Relaxed surfaces of Pt3Si4Ga2 (P-3m1)

Miller indices refer to the conventional cell with roughly a = 4.1 Å, c = 10.1 Å. A slab's termination, or an adsorbate's site, needn't be the most stable one. Unless it was free, the lattice is the bulk crystal's, which may come from another functional.

A (0001) slab (4 Ga, 6 Pt and 8 Si atoms), relaxed in r2SCAN with the first 9 atoms held:
18
Lattice="4.0936 0 0 -2.0468 3.5452 0 0 0 32.8382" pbc="T T F"
Pt 0 2.363 11.467
Si 2.047 1.182 12.211
Si 0 2.363 13.922
Pt 2.047 1.182 14.667
Ga 0 0 15.597
Si 2.047 1.182 17.241
Pt 0 0 18.132
Si 0 2.363 19.024
Ga 0 0 20.667
Si 2.047 1.182 7.353
Pt 0 0 8.019
Si 0 2.363 8.907
Ga 0 0 10.55
Pt 0 2.363 21.594
Si 2.047 1.182 22.384
Si 0 2.363 24.067
Pt 2.047 1.182 24.791
Ga 0 0 25.785

A (01-11) slab (8 Ga, 12 Pt and 16 Si atoms), relaxed in r2SCAN:
36
Lattice="4.0936 0 0 -2.0468 10.7333 0 0 0 25.9391" pbc="T T F"
Ga 0.021 2.334 7.089
Si 2.066 5.93 7.178
Si 0.023 9.536 7.381
Pt 2.068 3.623 7.902
Pt 0.018 7.059 7.922
Pt -2.023 10.716 8.105
Si 0.021 4.741 8.721
Si 2.071 1.226 8.786
Ga 2.064 8.287 8.782
Ga 2.06 3.545 10.416
Si 0.004 7.149 10.406
Si 2.052 10.679 10.544
Pt 0.013 4.831 11.209
Pt 2.054 1.172 11.337
Pt 2.049 8.235 11.333
Si 0.011 2.419 12.088
Si 2.058 5.912 12.114
Ga 0.001 9.495 12.167
Ga -0.001 4.751 13.772
Si 2.035 8.334 13.825
Si 2.036 1.094 13.851
Pt -0.008 2.341 14.602
Pt 2.044 6.012 14.607
Pt -0.013 9.415 14.73
Si 2.042 3.567 15.395
Si -0.004 7.097 15.533
Ga 2.034 10.701 15.523
Si -0.024 2.287 17.153
Ga 2.03 5.959 17.157
Si -0.021 9.505 17.218
Pt 2.023 3.53 17.834
Pt -0.018 7.187 18.017
Pt 2.025 10.623 18.037
Si -0.023 4.71 18.558
Ga 2.026 1.179 18.85
Si 2.028 8.316 18.761

A (01-12) slab (8 Ga, 12 Pt and 16 Si atoms), relaxed in r2SCAN with the first 14 atoms held:
36
Lattice="4.0936 0 0 0 12.3656 0 0 0 25.8173" pbc="T T F"
Si 2.047 1.408 10.929
Si 0 7.561 10.949
Pt 2.047 8.849 11.491
Ga 2.047 4.11 11.922
Ga 0 10.289 11.925
Pt 0 5.55 12.357
Si 0 0.625 12.919
Si 2.047 6.837 12.898
Pt 2.047 2.033 13.376
Si 0 3.441 13.833
Si 2.047 9.594 13.854
Pt 0 10.881 14.395
Ga 0 6.142 14.827
Ga 2.047 12.321 14.83
Si 0 9.091 7.45
Pt 2.047 10.471 7.837
Si 0 11.81 8.103
Si 2.047 5.509 8.217
Pt 0 6.813 8.597
Ga 0 1.975 8.712
Ga 2.047 8.244 9.007
Pt 2.047 3.418 9.421
Si 0 4.739 9.954
Si 2.047 11.063 10.133
Pt 0 0.032 10.585
Pt 2.047 7.594 15.197
Si 0 8.809 15.714
Si 2.047 2.628 15.88
Pt 0 4.041 16.23
Si 2.047 5.429 16.675
Si 0 11.526 16.806
Pt 2.047 0.444 17.301
Ga 0 1.927 17.68
Ga 2.047 7.748 17.92
Pt 0 9.395 17.993
Si 2.047 10.684 18.441

A (01-13) slab (10 Ga, 15 Pt and 20 Si atoms), relaxed in r2SCAN:
45
Lattice="4.0936 0 0 -2.0468 14.6884 0 0 0 26.0545" pbc="T T F"
Si 2.047 5.067 7.301
Ga 2.047 8.133 7.405
Pt 0 6.412 7.523
Si 2.047 10.669 8.098
Pt 0 12.207 8.326
Ga 0 1.527 8.411
Si 2.047 13.611 8.398
Pt 2.047 3.113 8.766
Si 0 4.487 9.034
Si 0 7.557 9.598
Pt 2.047 8.864 9.996
Ga 0 10.36 9.99
Si 0 13.314 10.465
Pt 0 0.034 10.69
Si 2.047 1.453 10.674
Ga 2.047 4.197 11.08
Pt 0 5.682 11.213
Si 2.047 7.058 11.588
Si 2.047 10.12 12.091
Pt 0 11.511 12.28
Ga 2.047 12.997 12.537
Si 0 1.155 12.893
Pt 2.047 2.567 13.027
Si 0 3.978 13.162
Ga 0 6.825 13.517
Pt 2.047 8.311 13.774
Si 0 9.703 13.963
Si 0 12.765 14.467
Pt 2.047 14.14 14.841
Ga 2.047 0.937 14.975
Si 2.047 3.681 15.38
Pt 0 5.1 15.365
Si 2.047 6.509 15.589
Ga 2.047 9.462 16.065
Pt 0 10.958 16.058
Si 2.047 12.265 16.456
Si 0 0.647 17.021
Pt 2.047 2.021 17.289
Ga 0 3.607 17.644
Si 0 6.212 17.657
Pt 2.047 7.615 17.729
Si 0 9.153 17.956
Pt 2.047 13.411 18.532
Ga 0 11.689 18.65
Si 2.047 0.066 18.754
